Relaxed structures: RbSr2TaO5

Films of RbSr2TaO5 were cut with (010) or (100) faces. Each has the bulk's composition, and bare surfaces. Indices refer to the conventional cell of the ordered crystal (Immm). The in-plane lattice was held at the bulk's, and all atoms relaxed.

RbSr2TaO5 (Immm), relaxed in HSE06:
{"group": "Immm", "cell": {"a": 4.02, "b": 6.288, "c": 11.435}, "sites": [["O", "2d", 0, 0.5, 0], ["O", "8l", 0, 0.2131, 0.3711], ["Rb", "2a", 0, 0, 0], ["Sr", "4j", 0, 0.5, 0.2243], ["Ta", "2c", 0, 0, 0.5]]}

RbSr2TaO5 (Immm), relaxed in r2SCAN+rVV10:
{"group": "Immm", "cell": {"a": 4.003, "b": 6.253, "c": 11.435}, "sites": [["O", "2d", 0, 0.5, 0], ["O", "8l", 0, 0.2149, 0.3709], ["Rb", "2a", 0, 0, 0], ["Sr", "4j", 0, 0.5, 0.2243], ["Ta", "2c", 0, 0, 0.5]]}

The (010) surface of RbSr2TaO5 (Immm), 12.5 Å film, relaxed in HSE06:
36
Lattice="11.4347 0 0 0 4.0205 0 0 0 25.0434" pbc="T T F"
O 1.561 2.01 6.736
O 9.874 2.01 6.736
Sr 2.417 0 7.817
Sr 9.018 0 7.817
Ta 0 2.01 7.837
O 0 0 7.953
Rb 5.717 2.01 8.012
O 1.441 2.01 9.337
O 9.994 2.01 9.337
O 4.316 0 9.413
O 7.119 0 9.413
O 5.717 2.01 10.849
Rb 0 0 10.929
Ta 5.717 0 10.863
Sr 3.119 2.01 10.956
Sr 8.316 2.01 10.956
O 4.207 0 12.129
O 7.228 0 12.129
O 1.51 2.01 12.915
O 9.925 2.01 12.915
Sr 2.598 0 14.087
Sr 8.837 0 14.087
Rb 5.717 2.01 14.114
O 0 0 14.195
Ta 0 2.01 14.18
O 1.401 2.01 15.631
O 10.034 2.01 15.631
O 4.276 0 15.706
O 7.158 0 15.706
Rb 0 0 17.031
O 5.717 2.01 17.09
Ta 5.717 0 17.207
Sr 3.301 2.01 17.227
Sr 8.134 2.01 17.227
O 4.156 0 18.307
O 7.278 0 18.307

The (010) surface of RbSr2TaO5 (Immm), 12.5 Å film, relaxed in PBEsol:
36
Lattice="11.4065 0 0 0 4.0043 0 0 0 25.0434" pbc="T T F"
O 1.572 2.002 6.759
O 9.834 2.002 6.759
Sr 2.412 0 7.848
Sr 8.995 0 7.848
Ta 0 2.002 7.855
O 0 0 7.977
Rb 5.703 2.002 8.067
O 4.299 0 9.437
O 7.108 0 9.437
O 1.439 2.002 9.364
O 9.967 2.002 9.364
Rb 0 0 10.928
Ta 5.703 0 10.896
O 5.703 2.002 10.879
Sr 3.12 2.002 10.967
Sr 8.287 2.002 10.967
O 4.185 0 12.156
O 7.221 0 12.156
O 1.518 2.002 12.888
O 9.888 2.002 12.888
Sr 2.583 0 14.077
Sr 8.823 0 14.077
Ta 0 2.002 14.148
Rb 5.703 2.002 14.116
O 0 0 14.165
O 1.404 2.002 15.607
O 10.002 2.002 15.607
O 4.264 0 15.679
O 7.142 0 15.679
Rb 0 0 16.976
O 5.703 2.002 17.066
Ta 5.703 0 17.188
Sr 3.291 2.002 17.195
Sr 8.115 2.002 17.195
O 4.131 0 18.284
O 7.276 0 18.284

The (010) surface of RbSr2TaO5 (Immm), 12.5 Å film, relaxed in r2SCAN:
36
Lattice="11.4603 0 0 0 4.0175 0 0 0 25.0434" pbc="T T F"
O 1.565 2.009 6.715
O 9.895 2.009 6.715
Sr 2.426 0 7.818
Sr 9.034 0 7.818
Ta 0 2.009 7.815
O 0 0 7.945
Rb 5.73 2.009 8.025
O 1.448 2.009 9.325
O 10.012 2.009 9.325
O 4.321 0 9.429
O 7.139 0 9.429
Rb 0 0 10.924
Ta 5.73 0 10.887
O 5.73 2.009 10.865
Sr 3.128 2.009 10.953
Sr 8.333 2.009 10.953
O 4.218 0 12.154
O 7.242 0 12.154
O 1.512 2.009 12.89
O 9.948 2.009 12.89
Sr 2.602 0 14.09
Sr 8.858 0 14.09
Rb 5.73 2.009 14.119
O 0 0 14.178
Ta 0 2.009 14.157
O 1.409 2.009 15.614
O 10.051 2.009 15.614
O 4.282 0 15.718
O 7.178 0 15.718
Rb 0 0 17.018
O 5.73 2.009 17.098
Ta 5.73 0 17.228
Sr 3.304 2.009 17.226
Sr 8.156 2.009 17.226
O 4.165 0 18.329
O 7.295 0 18.329

The (010) surface of RbSr2TaO5 (Immm), 12.5 Å film, relaxed in r2SCAN+rVV10:
36
Lattice="11.4348 0 0 0 4.0026 0 0 0 25.0434" pbc="T T F"
O 1.567 2.001 6.728
O 9.868 2.001 6.728
Sr 2.426 0 7.836
Sr 9.009 0 7.836
Ta 0 2.001 7.827
O 0 0 7.964
Rb 5.717 2.001 8.048
O 1.446 2.001 9.337
O 9.989 2.001 9.337
O 4.309 0 9.448
O 7.126 0 9.448
Rb 0 0 10.931
Ta 5.717 0 10.905
O 5.717 2.001 10.882
Sr 3.12 2.001 10.959
Sr 8.315 2.001 10.959
O 4.207 0 12.17
O 7.228 0 12.17
O 1.51 2.001 12.874
O 9.925 2.001 12.874
Sr 2.597 0 14.084
Sr 8.837 0 14.084
Ta 0 2.001 14.138
Rb 5.717 2.001 14.113
O 0 0 14.161
O 1.409 2.001 15.596
O 10.026 2.001 15.596
O 4.272 0 15.707
O 7.163 0 15.707
Rb 0 0 16.996
O 5.717 2.001 17.08
Ta 5.717 0 17.217
Sr 3.291 2.001 17.208
Sr 8.144 2.001 17.208
O 4.151 0 18.315
O 7.284 0 18.315

The (100) surface of RbSr2TaO5 (Immm), 8.0 Å film, relaxed in HSE06:
36
Lattice="11.4347 0 0 0 6.2879 0 0 0 19.0067" pbc="T T F"
O 5.717 0 6.304
Sr 2.965 0 6.479
Sr 8.47 0 6.479
Rb 5.717 3.144 6.576
O 1.426 1.801 6.652
O 10.009 1.801 6.652
O 1.426 4.487 6.652
O 10.009 4.487 6.652
Ta 0 3.144 6.801
Ta 5.717 0 8.191
O 4.234 1.342 8.351
O 7.201 1.342 8.351
O 4.234 4.946 8.351
O 7.201 4.946 8.351
Rb 0 0 8.551
Sr 2.568 3.144 8.558
Sr 8.867 3.144 8.558
O 0 3.144 8.665
O 5.717 0 10.342
Sr 3.149 0 10.448
Sr 8.285 0 10.448
Rb 5.717 3.144 10.456
O 1.483 1.802 10.655
O 9.951 1.802 10.655
O 1.483 4.485 10.655
O 9.951 4.485 10.655
Ta 0 3.144 10.815
Ta 5.717 0 12.206
Rb 0 0 12.431
O 4.291 1.343 12.355
O 7.144 1.343 12.355
O 4.291 4.945 12.355
O 7.144 4.945 12.355
Sr 2.752 3.144 12.528
Sr 8.682 3.144 12.528
O 0 3.144 12.703

The (100) surface of RbSr2TaO5 (Immm), 8.0 Å film, relaxed in PBEsol:
36
Lattice="11.4065 0 0 0 6.2387 0 0 0 19.0067" pbc="T T F"
O 5.703 0 6.303
Sr 2.98 0 6.496
Sr 8.426 0 6.496
Rb 5.703 3.119 6.626
O 1.431 1.773 6.68
O 9.975 1.773 6.68
O 1.431 4.465 6.68
O 9.975 4.465 6.68
Ta 0 3.119 6.813
Ta 5.703 0 8.198
O 4.217 1.343 8.359
O 7.189 1.343 8.359
O 4.217 4.896 8.359
O 7.189 4.896 8.359
Rb 0 0 8.547
Sr 2.55 3.119 8.572
Sr 8.856 3.119 8.572
O 0 3.119 8.679
O 5.703 0 10.328
Sr 3.153 0 10.435
Sr 8.253 0 10.435
Rb 5.703 3.119 10.459
O 1.486 1.777 10.648
O 9.92 1.777 10.648
O 1.486 4.462 10.648
O 9.92 4.462 10.648
Ta 0 3.119 10.808
Ta 5.703 0 12.194
O 4.272 1.346 12.326
O 7.135 1.346 12.326
O 4.272 4.893 12.326
O 7.135 4.893 12.326
Rb 0 0 12.381
Sr 2.723 3.119 12.511
Sr 8.683 3.119 12.511
O 0 3.119 12.704

The (100) surface of RbSr2TaO5 (Immm), 8.0 Å film, relaxed in r2SCAN:
36
Lattice="11.4603 0 0 0 6.286 0 0 0 19.0067" pbc="T T F"
O 5.73 0 6.298
Sr 2.98 0 6.475
Sr 8.48 0 6.475
Rb 5.73 3.143 6.587
O 1.431 1.796 6.662
O 10.03 1.796 6.662
O 1.431 4.49 6.662
O 10.03 4.49 6.662
Ta 0 3.143 6.805
Ta 5.73 0 8.191
O 4.245 1.345 8.353
O 7.216 1.345 8.353
O 4.245 4.941 8.353
O 7.216 4.941 8.353
Rb 0 0 8.56
Sr 2.571 3.143 8.567
Sr 8.889 3.143 8.567
O 0 3.143 8.67
O 5.73 0 10.337
Sr 3.159 0 10.44
Sr 8.301 0 10.44
Rb 5.73 3.143 10.446
O 1.486 1.798 10.653
O 9.975 1.798 10.653
O 1.486 4.488 10.653
O 9.975 4.488 10.653
Ta 0 3.143 10.815
Ta 5.73 0 12.202
O 4.299 1.347 12.345
O 7.161 1.347 12.345
O 4.299 4.939 12.345
O 7.161 4.939 12.345
Rb 0 0 12.419
Sr 2.75 3.143 12.532
Sr 8.71 3.143 12.532
O 0 3.143 12.708

The (100) surface of RbSr2TaO5 (Immm), 8.0 Å film, relaxed in r2SCAN+rVV10:
36
Lattice="11.4348 0 0 0 6.2535 0 0 0 19.0067" pbc="T T F"
O 5.717 0 6.305
Sr 2.983 0 6.479
Sr 8.452 0 6.479
Rb 5.717 3.127 6.602
O 1.43 1.781 6.672
O 10.005 1.781 6.672
O 1.43 4.472 6.672
O 10.005 4.472 6.672
Ta 0 3.127 6.808
Ta 5.717 0 8.2
O 4.234 1.344 8.361
O 7.201 1.344 8.361
O 4.234 4.91 8.361
O 7.201 4.91 8.361
Rb 0 0 8.569
Sr 2.563 3.127 8.575
Sr 8.871 3.127 8.575
O 0 3.127 8.674
O 5.717 0 10.333
Sr 3.154 0 10.432
Sr 8.281 0 10.432
Rb 5.717 3.127 10.437
O 1.483 1.783 10.646
O 9.952 1.783 10.646
O 1.483 4.471 10.646
O 9.952 4.471 10.646
Ta 0 3.127 10.807
Ta 5.717 0 12.199
O 4.287 1.345 12.334
O 7.147 1.345 12.334
O 4.287 4.908 12.334
O 7.147 4.908 12.334
Rb 0 0 12.405
Sr 2.735 3.127 12.528
Sr 8.7 3.127 12.528
O 0 3.127 12.702
